Relaxed structures: P63/mmc NbSe2(0001) on P4/nmm BaHCl(001)

9 cells of NbSe2(0001) on 5 of BaHCl(001), with [1-100] along [110]; the film is strained by +2.9% and −1.0% in the plane and −0.7% along its normal. The learned potential PET-MAD placed the film on the substrate, for up to three pairs of terminations. DFT then relaxed up to 6 Å on each side of the interface, with the rest of the substrate held and the rest of the film rigid, and the same atoms of each slab alone.

The interface (30 Ba, 30 Cl, 30 H, 18 Nb and 36 Se atoms), relaxed in r2SCAN+rVV10:
144
Lattice="4.369 4.369 0 -13.1071 8.7381 0 0 0 44.8" pbc="T T F"
Cl -6.553 4.371 6.712
Cl -2.184 4.371 6.712
Cl 2.185 4.371 6.712
Cl -10.922 8.74 6.712
Cl -6.553 8.74 6.712
Ba 0.002 2.184 7.75
Ba -8.736 6.553 7.75
Ba -4.367 6.553 7.75
Ba 0.002 6.553 7.75
Ba -8.736 10.922 7.75
H -2.189 2.182 9.244
H 2.18 2.182 9.244
H -4.37 4.366 9.244
H -0.001 4.366 9.244
H 4.368 4.366 9.244
H -6.558 6.551 9.244
H -2.189 6.551 9.244
H -8.739 8.735 9.244
H -4.37 8.735 9.244
H -6.558 10.921 9.244
Ba -6.557 4.371 10.731
Ba -2.188 4.371 10.731
Ba 2.181 4.371 10.731
Ba -10.926 8.74 10.731
Ba -6.557 8.74 10.731
Cl 0 2.185 11.724
Cl -8.738 6.554 11.724
Cl -4.369 6.554 11.724
Cl 0 6.554 11.724
Cl -8.738 10.923 11.724
Cl -6.554 4.369 13.926
Cl -2.184 4.369 13.926
Cl 2.185 4.369 13.926
Cl -10.923 8.738 13.926
Cl -6.554 8.738 13.926
Ba 0 2.185 14.922
Ba -8.738 6.554 14.922
Ba -4.369 6.554 14.922
Ba 0 6.554 14.922
Ba -8.738 10.923 14.922
H 0 0 16.419
H -2.184 2.184 16.419
H 2.185 2.185 16.419
H -4.369 4.369 16.419
H 0 4.369 16.419
H -6.554 6.554 16.419
H -2.184 6.554 16.419
H -8.738 8.738 16.419
H -4.369 8.738 16.419
H -6.554 10.923 16.419
Ba -6.554 4.369 17.916
Ba -2.184 4.369 17.916
Ba 2.185 4.369 17.916
Ba -10.923 8.738 17.916
Ba -6.554 8.738 17.916
Cl 0 2.185 18.912
Cl -8.738 6.554 18.912
Cl -4.369 6.554 18.912
Cl 0 6.554 18.912
Cl -8.738 10.923 18.912
Cl -6.554 4.369 21.114
Cl -2.184 4.369 21.114
Cl 2.185 4.369 21.114
Cl -10.923 8.738 21.114
Cl -6.554 8.738 21.114
Ba -0.002 2.183 22.081
Ba -8.74 6.551 22.08
Ba -4.371 6.553 22.086
Ba -0.001 6.552 22.085
Ba -8.738 10.922 22.088
H 0 0.003 23.527
H -2.185 2.18 23.526
H 2.179 2.182 23.531
H -4.37 4.367 23.529
H -0.004 4.363 23.529
H -6.561 6.549 23.529
H -2.185 6.553 23.528
H -8.742 8.731 23.531
H -4.373 8.739 23.526
H -6.55 10.922 23.526
Ba -2.188 4.367 25.001
Ba 2.178 4.362 25
Ba -10.921 8.74 25.005
Ba -6.561 8.73 24.998
Ba -2.186 8.737 25.004
Cl -0.027 2.167 25.844
Cl -8.761 6.524 25.848
Cl 0.004 6.548 25.825
Cl -4.369 6.562 25.821
Cl -8.719 10.94 25.816
Se -0.155 0.163 28.781
Se -2.568 2.639 28.768
Se 0.856 3.616 28.769
Se -5.033 4.999 28.799
Se -1.649 5.99 28.798
Se -7.401 7.506 28.767
Se -4.014 8.446 28.768
Se -9.904 9.857 28.809
Se -6.482 10.868 28.78
Nb 1.227 1.669 30.436
Nb -4.515 3.036 30.434
Nb -1.081 4.027 30.436
Nb 2.273 5.081 30.438
Nb -6.999 5.568 30.435
Nb -3.615 6.501 30.434
Nb -9.347 7.883 30.435
Nb -5.942 8.931 30.437
Nb -8.434 11.32 30.435
Se -0.154 0.172 32.079
Se -2.573 2.637 32.097
Se 0.849 3.608 32.102
Se -5.026 5.018 32.06
Se -1.633 5.997 32.061
Se -7.41 7.5 32.102
Se -4.016 8.445 32.095
Se -9.888 9.872 32.054
Se -6.475 10.869 32.08
Se -0.584 2.18 35.117
Se 2.814 3.151 35.117
Se -3.011 4.607 35.117
Se 0.387 5.578 35.117
Se -8.836 6.064 35.117
Se -5.438 7.034 35.117
Se -2.04 8.005 35.117
Se -11.264 8.491 35.117
Se -7.865 9.462 35.117
Nb 1.37 1.707 36.748
Nb -4.456 3.163 36.748
Nb -1.057 4.134 36.748
Nb 2.341 5.105 36.748
Nb -6.883 5.59 36.748
Nb -3.485 6.561 36.748
Nb -9.31 8.018 36.748
Nb -5.912 8.988 36.748
Nb -8.339 11.416 36.748
Se -0.585 2.18 38.404
Se 2.813 3.151 38.404
Se -3.013 4.607 38.404
Se 0.386 5.578 38.404
Se -8.838 6.063 38.404
Se -5.44 7.034 38.404
Se -2.042 8.005 38.404
Se -11.265 8.49 38.404
Se -7.867 9.461 38.404

The strained slab of P63/mmc NbSe2(0001) alone (18 Nb and 36 Se atoms), relaxed in r2SCAN+rVV10:
54
Lattice="4.369 4.369 0 -13.1071 8.7381 0 0 0 23.04" pbc="T T F"
Se -0.158 0.187 6.718
Se -2.584 2.617 6.717
Se 0.817 3.586 6.717
Se -5.012 5.039 6.721
Se -1.617 6.011 6.719
Se -7.437 7.472 6.716
Se -4.038 8.441 6.715
Se -9.867 9.894 6.721
Se -6.47 10.866 6.719
Nb 1.28 1.635 8.379
Nb -4.538 3.082 8.379
Nb -1.135 4.056 8.379
Nb 2.259 5.037 8.379
Nb -6.969 5.52 8.378
Nb -3.571 6.493 8.379
Nb -9.388 7.938 8.379
Nb -5.99 8.914 8.379
Nb -8.424 11.341 8.379
Se -0.158 0.188 10.022
Se -2.583 2.618 10.023
Se 0.817 3.588 10.022
Se -5.013 5.04 10.018
Se -1.617 6.012 10.02
Se -7.437 7.473 10.023
Se -4.038 8.443 10.024
Se -9.867 9.895 10.019
Se -6.47 10.867 10.02
Se -0.648 2.119 12.99
Se 2.75 3.09 12.99
Se -3.076 4.547 12.99
Se 0.322 5.518 12.99
Se -8.901 6.003 12.99
Se -5.503 6.974 12.99
Se -2.105 7.945 12.99
Se -11.328 8.43 12.99
Se -7.93 9.401 12.99
Nb 1.305 1.646 14.621
Nb -4.52 3.103 14.621
Nb -1.122 4.074 14.621
Nb 2.276 5.044 14.621
Nb -6.948 5.53 14.621
Nb -3.549 6.501 14.621
Nb -9.375 7.957 14.621
Nb -5.977 8.928 14.621
Nb -8.404 11.355 14.621
Se -0.65 2.119 16.277
Se 2.748 3.09 16.277
Se -3.077 4.546 16.277
Se 0.321 5.517 16.277
Se -8.903 6.003 16.277
Se -5.505 6.974 16.277
Se -2.106 7.945 16.277
Se -11.33 8.43 16.277
Se -7.932 9.401 16.277
